Relaxed structures from a DFT study of these cases:
- the reaction Ru(tmm)(CO)3 → Ru(tmm)(CO)2* + CO (Ru(tmm)(CO)3 = tricarbonyl(trimethylenemethane)ruthenium) on amorphous SiO2 with 4.1 OH per nm²
- the reaction O-H* + Ru(tmm)(CO)3 → O-Ru(CO)3(tmm·H)* (Ru(tmm)(CO)3 = tricarbonyl(trimethylenemethane)ruthenium) on amorphous SiO2 with 4.1 OH per nm²
- tricarbonyl(trimethylenemethane)ruthenium adsorbed on amorphous SiO2 with 4.1 OH per nm²

They can include metastable forms and reference structures, such as a clean host or a free molecule. Learned potentials proposed many of the starting structures, and made any amorphous part.

A slab (C7H18O63RuSi29), relaxed in r2SCAN+rVV10 with the first 34 atoms held:
118
Lattice="12.0481 0 0 -0.1842 12.0409 0 0 0 30" pbc="T T F"
H 6.495 8.504 6
H 1.397 2.37 6.221
H 5.891 4.253 6.189
H 11.44 11.547 6.236
O 0.269 11.59 6.618
O 0.771 2.226 6.933
O 8.161 3.645 7.092
H 10.634 4.226 7.212
Si 6.606 3.958 7.436
Si 6.571 8.685 7.449
Si 0.771 0.764 7.654
O 7.192 10.182 7.744
H 2.94 4.14 7.884
Si 9.444 3.98 8.027
O 5.941 2.668 8.148
O 7.549 7.546 8.092
O 5.076 8.57 8.086
O 2.237 0.405 8.21
O 6.488 5.182 8.481
O 9.145 0.083 8.704
O 11.695 0.874 8.784
O 9.067 5.368 8.81
O 3.884 10.753 8.875
O 9.703 2.679 8.951
Si 7.654 6.183 8.968
Si 7.948 10.878 9
Si 3.326 0.06 9.346
Si 10.2 1.178 9.301
Si 4.285 9.267 9.312
O 8.806 9.659 9.647
O 2.968 8.441 9.835
O 6.863 11.426 10.101
O 5.329 9.28 10.562
O 2.308 11.819 10.685
Si 3.02 4.296 9.331
O 3.01 5.892 9.463
O 4.47 1.166 9.662
Si 5.369 2.515 9.673
O 4.391 3.751 9.986
O 1.817 3.593 10.164
O 7.317 6.416 10.535
Si 2.85 7.021 10.575
O 6.528 2.619 10.82
O 10.357 1.09 10.901
Si 9.201 9.468 11.212
O 1.407 6.785 11.285
O 11.735 3.275 11.548
O 10.693 9.979 11.485
O 4.13 7.034 11.581
Si 1.302 3.311 11.675
O 9.001 7.954 11.708
Si 7.114 11.488 11.704
O 9.051 3.182 11.753
Si 10.456 2.361 11.909
Si 4.961 8.404 11.912
O 7.972 0.859 12.037
Si 7.623 2.434 12.008
Si 7.652 7.082 11.961
Si 2.01 0.281 12.141
O 8.186 10.358 12.099
O 1.953 1.916 12.23
O 0.332 11.785 12.366
O 6.407 7.999 12.488
O 1.684 4.572 12.658
O 5.871 11.319 12.726
Si 1.174 6.123 12.752
Si 11.434 10.563 12.796
O 3.974 9.259 12.858
O 7.937 6.054 13.171
O 0.254 9.313 13.341
O 2.762 11.624 13.271
O 10.72 1.83 13.402
O 11.707 6.146 13.356
O 7.196 2.758 13.535
O 4.824 4.568 13.562
O 1.963 7.169 13.727
O 10.36 11.196 13.853
Si 3.375 10.282 13.961
Si 1.176 8.46 14.368
Si 5.964 11.283 14.378
Si 10.348 0.667 14.466
C 4.422 4.377 14.614
H 8.036 10.447 14.582
Si 8.224 6.496 14.72
O 9.683 7.234 14.741
O 8.798 0.916 14.842
Si 11.171 6.634 14.832
O 6.269 0.737 14.936
Si 7.447 1.841 14.878
O 2.294 9.495 14.889
O 7.133 10.257 14.866
O 4.578 10.695 14.938
H 7.022 8.382 15.117
O 7.079 7.437 15.337
O 0.137 7.777 15.417
O 0.905 3.259 15.594
O 11.334 0.752 15.739
O 8.322 5.166 15.656
H 11.702 4.641 15.769
O 11.063 5.361 15.844
H 11.783 1.583 15.91
C 1.983 3.606 15.862
H 7.562 3.709 16.048
H 9.234 4.999 15.951
H 3.837 7.011 15.991
O 7.371 2.76 16.182
Ru 3.677 4.193 16.383
C 3.264 6.378 16.659
H 5.888 5.97 16.84
H 2.212 6.619 16.766
C 4.327 2.45 16.905
O 4.643 1.44 17.326
C 5.279 5.347 17.483
C 3.937 5.745 17.751
H 5.803 4.738 18.209
C 3.146 4.794 18.471
H 2.091 4.996 18.613
H 3.622 4.191 19.234

A slab (C7H18O63RuSi29), relaxed in r2SCAN+rVV10 with the first 34 atoms held:
118
Lattice="12.0481 0 0 -0.1842 12.0409 0 0 0 30" pbc="T T F"
H 6.495 8.504 6
H 1.397 2.37 6.221
H 5.891 4.253 6.189
H 11.44 11.547 6.236
O 0.269 11.59 6.618
O 0.771 2.226 6.933
O 8.161 3.645 7.092
H 10.634 4.226 7.212
Si 6.606 3.958 7.436
Si 6.571 8.685 7.449
Si 0.771 0.764 7.654
O 7.192 10.182 7.744
H 2.94 4.14 7.884
Si 9.444 3.98 8.027
O 5.941 2.668 8.148
O 7.549 7.546 8.092
O 5.076 8.57 8.086
O 2.237 0.405 8.21
O 6.488 5.182 8.481
O 9.145 0.083 8.704
O 11.695 0.874 8.784
O 9.067 5.368 8.81
O 3.884 10.753 8.875
O 9.703 2.679 8.951
Si 7.654 6.183 8.968
Si 7.948 10.878 9
Si 3.326 0.06 9.346
Si 10.2 1.178 9.301
Si 4.285 9.267 9.312
O 8.806 9.659 9.647
O 2.968 8.441 9.835
O 6.863 11.426 10.101
O 5.329 9.28 10.562
O 2.308 11.819 10.685
Si 3.02 4.296 9.332
O 3.01 5.892 9.462
O 4.47 1.166 9.662
Si 5.369 2.515 9.673
O 4.391 3.751 9.987
O 1.817 3.593 10.165
O 7.317 6.416 10.534
Si 2.85 7.021 10.574
O 6.528 2.619 10.82
O 10.356 1.09 10.901
Si 9.201 9.468 11.211
O 1.406 6.785 11.283
O 11.735 3.273 11.55
O 10.694 9.979 11.484
O 4.131 7.034 11.58
Si 1.302 3.31 11.675
O 9.001 7.954 11.708
Si 7.114 11.487 11.704
O 9.052 3.181 11.755
Si 10.456 2.36 11.91
Si 4.961 8.403 11.911
O 7.972 0.858 12.037
Si 7.623 2.433 12.009
Si 7.653 7.082 11.961
Si 2.01 0.28 12.142
O 8.186 10.358 12.099
O 1.953 1.916 12.23
O 0.332 11.784 12.366
O 6.408 7.999 12.487
O 1.683 4.572 12.658
O 5.871 11.318 12.726
Si 1.172 6.123 12.75
Si 11.433 10.562 12.795
O 3.973 9.258 12.858
O 7.937 6.054 13.169
O 0.252 9.312 13.342
O 2.762 11.622 13.271
O 10.72 1.828 13.404
O 11.704 6.147 13.352
O 7.195 2.757 13.536
O 4.787 4.505 13.531
O 1.961 7.168 13.725
O 10.358 11.195 13.851
Si 3.374 10.28 13.962
Si 1.175 8.458 14.368
Si 5.963 11.281 14.378
Si 10.346 0.665 14.466
C 4.405 4.336 14.593
H 8.034 10.442 14.581
Si 8.222 6.492 14.72
O 9.681 7.231 14.742
O 8.796 0.914 14.841
Si 11.169 6.632 14.83
O 6.268 0.735 14.936
Si 7.446 1.838 14.878
O 2.292 9.493 14.889
O 7.132 10.254 14.866
O 4.577 10.693 14.939
H 7.018 8.376 15.119
O 7.077 7.431 15.338
O 0.135 7.774 15.417
O 0.895 3.24 15.576
O 11.329 0.746 15.741
O 8.32 5.161 15.653
C 1.972 3.592 15.843
H 11.697 4.631 15.755
O 11.063 5.355 15.839
H 11.78 1.576 15.913
H 9.233 4.991 15.946
H 7.558 3.706 16.049
H 3.866 6.986 15.985
O 7.37 2.756 16.184
Ru 3.668 4.167 16.368
C 3.281 6.358 16.647
H 2.232 6.61 16.75
H 5.898 5.918 16.838
C 4.299 2.418 16.888
O 4.601 1.402 17.306
C 5.28 5.299 17.475
C 3.941 5.713 17.74
H 5.793 4.684 18.204
C 3.134 4.771 18.454
H 2.081 4.985 18.589
H 3.598 4.16 19.218

A slab (C7H18O63RuSi29), relaxed in r2SCAN+rVV10 with the first 34 atoms held:
118
Lattice="12.0481 0 0 -0.1842 12.0409 0 0 0 30" pbc="T T F"
H 6.495 8.504 6
H 1.397 2.37 6.221
H 5.891 4.253 6.189
H 11.44 11.547 6.236
O 0.269 11.59 6.618
O 0.771 2.226 6.933
O 8.161 3.645 7.092
H 10.634 4.226 7.212
Si 6.606 3.958 7.436
Si 6.571 8.685 7.449
Si 0.771 0.764 7.654
O 7.192 10.182 7.744
H 2.94 4.14 7.884
Si 9.444 3.98 8.027
O 5.941 2.668 8.148
O 7.549 7.546 8.092
O 5.076 8.57 8.086
O 2.237 0.405 8.21
O 6.488 5.182 8.481
O 9.145 0.083 8.704
O 11.695 0.874 8.784
O 9.067 5.368 8.81
O 3.884 10.753 8.875
O 9.703 2.679 8.951
Si 7.654 6.183 8.968
Si 7.948 10.878 9
Si 3.326 0.06 9.346
Si 10.2 1.178 9.301
Si 4.285 9.267 9.312
O 8.806 9.659 9.647
O 2.968 8.441 9.835
O 6.863 11.426 10.101
O 5.329 9.28 10.562
O 2.308 11.819 10.685
Si 3.007 4.287 9.329
O 2.982 5.881 9.478
O 4.472 1.164 9.661
Si 5.365 2.516 9.67
O 4.379 3.746 9.989
O 1.795 3.561 10.128
O 7.318 6.421 10.534
Si 2.837 7.026 10.576
O 6.53 2.626 10.81
O 10.353 1.094 10.903
Si 9.198 9.467 11.213
O 1.385 6.829 11.278
O 10.687 9.989 11.486
Si 1.296 3.306 11.65
O 11.727 3.276 11.564
O 4.124 7.028 11.578
O 8.996 7.957 11.72
Si 7.107 11.484 11.704
O 9.046 3.17 11.797
Si 10.456 2.352 11.929
Si 4.955 8.4 11.911
O 7.963 0.856 12.034
Si 7.607 2.429 12.012
Si 7.651 7.077 11.967
Si 2.014 0.284 12.143
O 8.182 10.357 12.103
O 1.948 1.919 12.212
O 0.34 11.777 12.376
O 6.4 7.988 12.495
O 1.707 4.598 12.581
Si 1.168 6.136 12.733
O 5.866 11.308 12.725
O 3.96 9.258 12.845
Si 11.434 10.56 12.8
O 7.937 6.028 13.157
O 0.237 9.298 13.341
O 2.777 11.634 13.266
O 10.741 1.806 13.417
O 11.72 6.118 13.37
O 7.119 2.742 13.524
O 1.963 7.167 13.72
O 10.362 11.198 13.863
Si 3.367 10.28 13.954
H 3.62 4.358 14.291
Si 1.175 8.454 14.369
H 7.994 10.332 14.425
Si 5.955 11.249 14.376
Si 10.299 0.667 14.468
Si 8.252 6.394 14.723
O 8.744 0.925 14.801
H 1.246 3.878 14.755
O 9.704 7.14 14.758
O 7.133 10.229 14.848
Si 7.379 1.828 14.87
Si 11.209 6.595 14.863
O 2.27 9.516 14.875
O 4.572 10.662 14.94
O 6.228 0.701 14.952
C 3.882 3.62 15.038
H 4.925 3.34 15.093
H 7.001 8.231 15.165
O 7.111 7.297 15.394
O 0.137 7.779 15.419
C 2.893 2.683 15.466
C 1.554 3.194 15.535
O 8.403 5.017 15.58
O 11.223 0.869 15.784
H 0.779 2.55 15.934
H 9.299 4.881 15.931
O 11.163 5.335 15.893
H 7.557 3.655 16.089
O 7.26 2.727 16.183
H -0.071 4.886 16.158
H 11.035 0.338 16.559
H 4.299 1.514 16.629
C 3.27 1.843 16.555
O 2.743 7.05 16.761
C 2.793 5.911 16.867
H 2.52 1.198 16.997
Ru 2.993 4.021 17.058
C 4.654 4.184 17.997
O 5.654 4.27 18.541
C 1.891 3.787 18.604
O 1.212 3.614 19.509

A slab (C7H18O63RuSi29), relaxed in r2SCAN+rVV10 with the first 34 atoms held:
118
Lattice="12.0481 0 0 -0.1842 12.0409 0 0 0 30" pbc="T T F"
H 6.495 8.504 6
H 1.397 2.37 6.221
H 5.891 4.253 6.189
H 11.44 11.547 6.236
O 0.269 11.59 6.618
O 0.771 2.226 6.933
O 8.161 3.645 7.092
H 10.634 4.226 7.212
Si 6.606 3.958 7.436
Si 6.571 8.685 7.449
Si 0.771 0.764 7.654
O 7.192 10.182 7.744
H 2.94 4.14 7.884
Si 9.444 3.98 8.027
O 5.941 2.668 8.148
O 7.549 7.546 8.092
O 5.076 8.57 8.086
O 2.237 0.405 8.21
O 6.488 5.182 8.481
O 9.145 0.083 8.704
O 11.695 0.874 8.784
O 9.067 5.368 8.81
O 3.884 10.753 8.875
O 9.703 2.679 8.951
Si 7.654 6.183 8.968
Si 7.948 10.878 9
Si 3.326 0.06 9.346
Si 10.2 1.178 9.301
Si 4.285 9.267 9.312
O 8.806 9.659 9.647
O 2.968 8.441 9.835
O 6.863 11.426 10.101
O 5.329 9.28 10.562
O 2.308 11.819 10.685
Si 3.004 4.286 9.329
O 2.982 5.88 9.477
O 4.473 1.163 9.66
Si 5.364 2.516 9.669
O 4.375 3.744 9.99
O 1.789 3.561 10.126
O 7.317 6.422 10.534
Si 2.837 7.025 10.575
O 6.532 2.628 10.806
O 10.35 1.092 10.904
Si 9.198 9.468 11.213
O 1.384 6.829 11.276
O 10.687 9.987 11.487
O 11.728 3.266 11.578
O 4.124 7.027 11.577
Si 1.298 3.304 11.65
O 8.995 7.957 11.72
Si 7.105 11.484 11.704
O 9.047 3.166 11.805
Si 10.455 2.342 11.938
Si 4.954 8.4 11.911
O 7.956 0.856 12.04
Si 7.604 2.43 12.012
Si 7.649 7.078 11.967
Si 2.015 0.283 12.143
O 8.182 10.359 12.104
O 1.955 1.918 12.209
O 0.339 11.78 12.373
O 6.399 7.989 12.495
O 1.713 4.598 12.577
Si 1.171 6.136 12.73
O 5.863 11.306 12.724
O 3.957 9.258 12.844
Si 11.434 10.563 12.799
O 7.934 6.028 13.156
O 0.238 9.303 13.344
O 2.772 11.631 13.27
O 10.731 1.79 13.426
O 11.721 6.112 13.364
O 7.104 2.75 13.519
O 1.962 7.167 13.717
O 10.363 11.203 13.859
Si 3.362 10.276 13.957
H 3.598 4.257 14.333
Si 1.172 8.452 14.371
H 7.99 10.338 14.43
Si 5.948 11.253 14.375
Si 10.274 0.656 14.482
H 1.2 3.805 14.684
Si 8.251 6.396 14.72
O 8.722 0.938 14.81
O 9.706 7.134 14.755
O 6.207 0.708 14.947
Si 7.355 1.838 14.866
Si 11.21 6.586 14.858
O 2.272 9.507 14.881
O 7.129 10.239 14.854
O 4.569 10.659 14.941
C 3.819 3.494 15.069
H 4.854 3.198 15.162
H 6.999 8.236 15.168
C 2.799 2.561 15.426
O 7.113 7.302 15.393
O 0.136 7.77 15.416
C 1.466 3.091 15.453
O 8.397 5.019 15.58
O 11.152 0.78 15.838
H 0.668 2.446 15.799
H 9.295 4.882 15.925
O 11.164 5.32 15.882
H 7.537 3.667 16.081
H -0.071 4.854 16.122
O 7.243 2.738 16.18
C 3.113 1.68 16.503
H 4.133 1.334 16.612
H 10.678 0.894 16.664
O 2.665 6.89 16.822
H 2.335 1.033 16.89
C 2.687 5.748 16.907
Ru 2.846 3.848 17.06
C 4.464 3.944 18.084
C 1.666 3.586 18.542
O 5.433 3.975 18.685
O 0.939 3.394 19.405

A slab (C7H18O63RuSi29), relaxed in r2SCAN+rVV10 with the first 34 atoms held:
118
Lattice="12.0481 0 0 -0.1842 12.0409 0 0 0 30" pbc="T T F"
H 6.495 8.504 6
H 1.397 2.37 6.221
H 5.891 4.253 6.189
H 11.44 11.547 6.236
O 0.269 11.59 6.618
O 0.771 2.226 6.933
O 8.161 3.645 7.092
H 10.634 4.226 7.212
Si 6.606 3.958 7.436
Si 6.571 8.685 7.449
Si 0.771 0.764 7.654
O 7.192 10.182 7.744
H 2.94 4.14 7.884
Si 9.444 3.98 8.027
O 5.941 2.668 8.148
O 7.549 7.546 8.092
O 5.076 8.57 8.086
O 2.237 0.405 8.21
O 6.488 5.182 8.481
O 9.145 0.083 8.704
O 11.695 0.874 8.784
O 9.067 5.368 8.81
O 3.884 10.753 8.875
O 9.703 2.679 8.951
Si 7.654 6.183 8.968
Si 7.948 10.878 9
Si 3.326 0.06 9.346
Si 10.2 1.178 9.301
Si 4.285 9.267 9.312
O 8.806 9.659 9.647
O 2.968 8.441 9.835
O 6.863 11.426 10.101
O 5.329 9.28 10.562
O 2.308 11.819 10.685
Si 3.014 4.291 9.331
O 2.995 5.887 9.467
O 4.471 1.166 9.662
Si 5.368 2.517 9.672
O 4.387 3.75 9.987
O 1.81 3.575 10.153
O 7.318 6.416 10.535
Si 2.845 7.021 10.574
O 6.53 2.626 10.815
O 10.357 1.091 10.902
Si 9.198 9.469 11.213
O 1.4 6.8 11.285
O 10.689 9.983 11.49
O 11.738 3.269 11.563
O 4.129 7.031 11.575
Si 1.306 3.305 11.671
O 8.997 7.957 11.711
Si 7.11 11.49 11.704
O 9.054 3.178 11.769
Si 10.459 2.354 11.919
Si 4.958 8.399 11.91
O 7.968 0.861 12.03
Si 7.62 2.435 12.007
Si 7.651 7.08 11.962
Si 2.013 0.28 12.143
O 8.184 10.362 12.103
O 1.96 1.913 12.229
O 0.335 11.781 12.365
O 6.405 7.997 12.489
O 1.704 4.578 12.631
Si 1.177 6.119 12.746
O 5.866 11.32 12.724
Si 11.439 10.561 12.798
O 3.969 9.253 12.856
O 7.94 6.052 13.169
O 0.253 9.305 13.341
O 2.762 11.617 13.272
O 10.723 1.813 13.41
O 11.712 6.133 13.353
O 7.176 2.753 13.531
O 4.942 4.716 13.584
O 1.966 7.161 13.726
O 10.38 11.193 13.875
Si 3.37 10.274 13.961
Si 1.175 8.447 14.365
Si 5.953 11.28 14.376
Si 10.322 0.669 14.47
H 8.011 10.411 14.493
C 4.525 4.497 14.626
Si 8.226 6.485 14.72
O 9.687 7.223 14.739
O 8.761 0.887 14.811
Si 11.172 6.615 14.831
O 6.242 0.734 14.938
Si 7.424 1.833 14.871
O 2.286 9.489 14.89
O 7.13 10.258 14.856
O 4.573 10.682 14.94
H 7.016 8.368 15.111
O 7.085 7.427 15.343
O 0.995 3.413 15.376
O 0.135 7.766 15.415
C 2.048 3.729 15.732
H 11.675 4.601 15.735
O 8.324 5.154 15.652
O 11.271 0.902 15.758
O 11.06 5.341 15.839
H 9.24 4.98 15.936
H 3.938 7.1 16.048
H 7.566 3.695 16.051
O 7.383 2.743 16.181
Ru 3.734 4.274 16.365
H 11.188 0.313 16.509
C 3.335 6.456 16.677
H 2.283 6.703 16.754
C 4.316 2.508 16.87
H 5.947 6.005 16.944
O 4.59 1.481 17.285
C 5.307 5.376 17.548
C 3.96 5.787 17.778
H 5.794 4.745 18.282
C 3.129 4.832 18.444
H 2.072 5.046 18.549
H 3.566 4.206 19.212

A slab (C7H18O63RuSi29), relaxed in r2SCAN+rVV10 with the first 34 atoms held:
118
Lattice="12.0481 0 0 -0.1842 12.0409 0 0 0 30" pbc="T T F"
H 6.495 8.504 6
H 1.397 2.37 6.221
H 5.891 4.253 6.189
H 11.44 11.547 6.236
O 0.269 11.59 6.618
O 0.771 2.226 6.933
O 8.161 3.645 7.092
H 10.634 4.226 7.212
Si 6.606 3.958 7.436
Si 6.571 8.685 7.449
Si 0.771 0.764 7.654
O 7.192 10.182 7.744
H 2.94 4.14 7.884
Si 9.444 3.98 8.027
O 5.941 2.668 8.148
O 7.549 7.546 8.092
O 5.076 8.57 8.086
O 2.237 0.405 8.21
O 6.488 5.182 8.481
O 9.145 0.083 8.704
O 11.695 0.874 8.784
O 9.067 5.368 8.81
O 3.884 10.753 8.875
O 9.703 2.679 8.951
Si 7.654 6.183 8.968
Si 7.948 10.878 9
Si 3.326 0.06 9.346
Si 10.2 1.178 9.301
Si 4.285 9.267 9.312
O 8.806 9.659 9.647
O 2.968 8.441 9.835
O 6.863 11.426 10.101
O 5.329 9.28 10.562
O 2.308 11.819 10.685
Si 3.003 4.282 9.329
O 2.972 5.876 9.479
O 4.472 1.164 9.661
Si 5.364 2.517 9.669
O 4.377 3.746 9.988
O 1.794 3.542 10.123
O 7.321 6.417 10.536
Si 2.836 7.024 10.573
O 6.53 2.627 10.806
O 10.349 1.091 10.903
Si 9.197 9.469 11.214
O 1.384 6.833 11.276
O 10.687 9.983 11.497
Si 1.298 3.297 11.649
O 11.728 3.266 11.571
O 4.126 7.025 11.572
O 8.997 7.958 11.717
Si 7.105 11.487 11.705
O 9.043 3.171 11.795
Si 10.451 2.348 11.93
Si 4.957 8.395 11.908
O 7.957 0.86 12.04
Si 7.603 2.433 12.012
Si 7.654 7.077 11.967
Si 2.013 0.275 12.145
O 8.181 10.361 12.102
O 1.948 1.91 12.22
O 0.341 11.767 12.381
O 6.401 7.986 12.492
O 1.718 4.593 12.566
Si 1.176 6.127 12.725
O 5.863 11.315 12.728
O 3.964 9.251 12.847
Si 11.429 10.557 12.813
O 7.945 6.039 13.166
O 2.771 11.619 13.27
O 10.721 1.799 13.418
O 11.73 6.102 13.365
O 0.221 9.294 13.372
O 7.106 2.758 13.518
O 1.97 7.159 13.713
O 10.36 11.208 13.867
Si 3.368 10.268 13.957
Si 1.175 8.438 14.374
Si 5.948 11.269 14.38
Si 10.275 0.665 14.483
H 8.011 10.398 14.498
Si 8.259 6.427 14.727
O 8.724 0.949 14.812
O 9.727 7.14 14.761
Si 7.356 1.852 14.87
H 1.855 4.266 14.941
Si 11.221 6.565 14.862
O 2.281 9.49 14.882
O 7.13 10.258 14.864
O 4.571 10.663 14.942
O 6.204 0.724 14.952
H 0.771 2.78 15.057
H 7.04 8.297 15.15
C 1.653 3.309 15.404
O 7.133 7.36 15.379
O 0.17 7.728 15.434
O 8.375 5.062 15.609
O 11.183 0.768 15.815
C 2.795 2.542 15.817
H 4.069 4.293 15.915
H 9.274 4.905 15.943
O 11.145 5.287 15.868
H 7.541 3.69 16.069
H 11.934 4.775 16.098
H 1.602 0.783 16.244
O 7.272 2.756 16.183
C 3.873 3.316 16.341
C 2.49 1.338 16.519
H 10.822 1.195 16.597
H 4.722 2.811 16.784
H 3.302 0.777 16.965
Ru 2.006 3.257 17.605
C 1.91 5.14 17.956
C 0.242 2.767 18.113
O 1.867 6.269 18.13
O 11.214 2.428 18.335
C 2.885 2.788 19.248
O 3.435 2.488 20.202

A slab (H12O60Si29), relaxed in r2SCAN+rVV10 with the first 34 atoms held:
101
Lattice="12.0481 0 0 -0.1842 12.0409 0 0 0 30" pbc="T T F"
H 6.495 8.504 6
H 1.397 2.37 6.221
H 5.891 4.253 6.189
H 11.44 11.547 6.236
O 0.269 11.59 6.618
O 0.771 2.226 6.933
O 8.161 3.645 7.092
H 10.634 4.226 7.212
Si 6.606 3.958 7.436
Si 6.571 8.685 7.449
Si 0.771 0.764 7.654
O 7.192 10.182 7.744
H 2.94 4.14 7.884
Si 9.444 3.98 8.027
O 5.941 2.668 8.148
O 7.549 7.546 8.092
O 5.076 8.57 8.086
O 2.237 0.405 8.21
O 6.488 5.182 8.481
O 9.145 0.083 8.704
O 11.695 0.874 8.784
O 9.067 5.368 8.81
O 3.884 10.753 8.875
O 9.703 2.679 8.951
Si 7.654 6.183 8.968
Si 7.948 10.878 9
Si 3.326 0.06 9.346
Si 10.2 1.178 9.301
Si 4.285 9.267 9.312
O 8.806 9.659 9.647
O 2.968 8.441 9.835
O 6.863 11.426 10.101
O 5.329 9.28 10.562
O 2.308 11.819 10.685
Si 3.017 4.296 9.329
O 3.02 5.893 9.452
O 4.472 1.164 9.66
Si 5.367 2.514 9.67
O 4.385 3.746 9.988
O 1.808 3.6 10.158
O 7.322 6.42 10.536
Si 2.855 7.018 10.567
O 6.531 2.625 10.808
O 10.351 1.095 10.902
Si 9.196 9.474 11.216
O 1.41 6.777 11.269
O 11.73 3.276 11.549
O 10.682 9.997 11.502
O 4.137 7.026 11.574
Si 1.298 3.309 11.67
O 9 7.961 11.716
Si 7.105 11.492 11.704
O 9.043 3.18 11.779
Si 10.453 2.363 11.915
Si 4.96 8.4 11.91
O 7.963 0.863 12.033
Si 7.608 2.436 12.01
Si 7.655 7.083 11.966
Si 2.012 0.28 12.142
O 8.179 10.363 12.105
O 1.949 1.914 12.217
O 0.336 11.781 12.373
O 6.407 7.998 12.491
O 1.688 4.568 12.652
Si 1.178 6.12 12.737
O 5.861 11.324 12.723
O 3.963 9.255 12.844
Si 11.426 10.575 12.814
O 7.94 6.05 13.169
O 11.713 6.142 13.339
O 2.765 11.62 13.269
O 10.73 1.828 13.406
O 0.224 9.313 13.367
O 7.126 2.759 13.52
O 1.963 7.171 13.708
O 10.367 11.224 13.883
Si 3.371 10.273 13.956
Si 1.172 8.45 14.365
H 8.003 10.392 14.439
Si 5.951 11.277 14.376
Si 10.298 0.701 14.473
Si 8.237 6.454 14.729
O 8.738 0.935 14.8
Si 11.196 6.601 14.829
O 9.703 7.179 14.758
O 7.138 10.265 14.847
O 6.219 0.729 14.948
Si 7.377 1.851 14.872
O 2.282 9.494 14.881
O 4.574 10.67 14.937
H 7.024 8.329 15.14
O 7.11 7.392 15.372
O 0.153 7.748 15.42
O 8.35 5.101 15.625
O 11.237 0.955 15.767
O 11.112 5.309 15.825
H 11.845 4.696 15.902
H 9.258 4.919 15.919
H 7.54 3.696 16.069
O 7.31 2.753 16.183
H 11.046 0.487 16.58

A slab (C6H18O62RuSi29), relaxed in r2SCAN+rVV10 with the first 34 atoms held:
116
Lattice="12.0481 0 0 -0.1842 12.0409 0 0 0 30" pbc="T T F"
H 6.495 8.504 6
H 1.397 2.37 6.221
H 5.891 4.253 6.189
H 11.44 11.547 6.236
O 0.269 11.59 6.618
O 0.771 2.226 6.933
O 8.161 3.645 7.092
H 10.634 4.226 7.212
Si 6.606 3.958 7.436
Si 6.571 8.685 7.449
Si 0.771 0.764 7.654
O 7.192 10.182 7.744
H 2.94 4.14 7.884
Si 9.444 3.98 8.027
O 5.941 2.668 8.148
O 7.549 7.546 8.092
O 5.076 8.57 8.086
O 2.237 0.405 8.21
O 6.488 5.182 8.481
O 9.145 0.083 8.704
O 11.695 0.874 8.784
O 9.067 5.368 8.81
O 3.884 10.753 8.875
O 9.703 2.679 8.951
Si 7.654 6.183 8.968
Si 7.948 10.878 9
Si 3.326 0.06 9.346
Si 10.2 1.178 9.301
Si 4.285 9.267 9.312
O 8.806 9.659 9.647
O 2.968 8.441 9.835
O 6.863 11.426 10.101
O 5.329 9.28 10.562
O 2.308 11.819 10.685
Si 3.024 4.297 9.328
O 3.018 5.894 9.44
O 4.469 1.165 9.659
Si 5.364 2.513 9.666
O 4.394 3.751 9.987
O 1.821 3.598 10.162
O 7.326 6.419 10.535
Si 2.859 7.015 10.561
O 6.536 2.6 10.795
O 10.346 1.094 10.903
Si 9.196 9.473 11.218
O 1.416 6.769 11.266
O 11.737 3.276 11.53
O 10.667 10.023 11.532
O 4.145 7.025 11.552
Si 1.306 3.31 11.672
O 9.006 7.958 11.717
Si 7.101 11.484 11.704
O 9.038 3.178 11.76
Si 10.455 2.373 11.902
Si 4.967 8.388 11.909
Si 7.611 2.428 11.996
Si 7.662 7.074 11.966
Si 2.018 0.278 12.146
O 7.958 0.851 12.072
O 8.169 10.352 12.106
O 1.953 1.912 12.22
O 0.339 11.791 12.408
O 6.415 7.986 12.494
O 1.686 4.566 12.659
Si 1.187 6.121 12.739
O 5.854 11.296 12.715
O 3.975 9.232 12.86
Si 11.395 10.611 12.85
O 7.964 6.027 13.154
O 2.782 11.6 13.249
O 11.721 6.135 13.346
O 10.722 1.864 13.4
O 0.166 9.342 13.434
O 7.116 2.773 13.499
O 4.738 5.114 13.67
O 1.952 7.2 13.698
O 10.337 11.299 13.904
Si 3.376 10.262 13.956
Si 1.154 8.461 14.379
H 8.013 10.325 14.416
Si 5.964 11.232 14.363
Si 10.309 0.778 14.52
C 4.814 4.531 14.661
Si 8.259 6.379 14.722
Si 11.218 6.571 14.847
O 9.714 7.12 14.785
O 7.15 10.222 14.835
O 6.271 0.685 14.923
O 8.788 1.137 14.938
Si 7.338 1.879 14.853
O 2.274 9.502 14.883
O 4.583 10.655 14.94
H 7.03 8.225 15.159
O 7.128 7.291 15.397
O 0.164 7.724 15.441
O 2.839 1.501 15.597
O 8.405 4.988 15.572
H 0.093 0.784 15.831
C 3.692 2.252 15.824
O 11.153 5.268 15.831
O 11.2 0.973 15.852
H 9.318 4.833 15.872
H 7.478 3.719 16.044
H 11.917 4.7 15.951
O 7.017 2.846 16.122
Ru 4.824 3.658 16.329
H 3.062 5.742 16.848
H 5.42 6.342 17.154
C 3.27 4.776 17.295
H 2.398 4.196 17.579
C 5.573 5.366 17.594
H 6.558 5.181 18.01
C 4.461 4.643 18.109
C 4.698 3.311 18.55
H 3.858 2.703 18.864
H 5.661 3.061 18.981
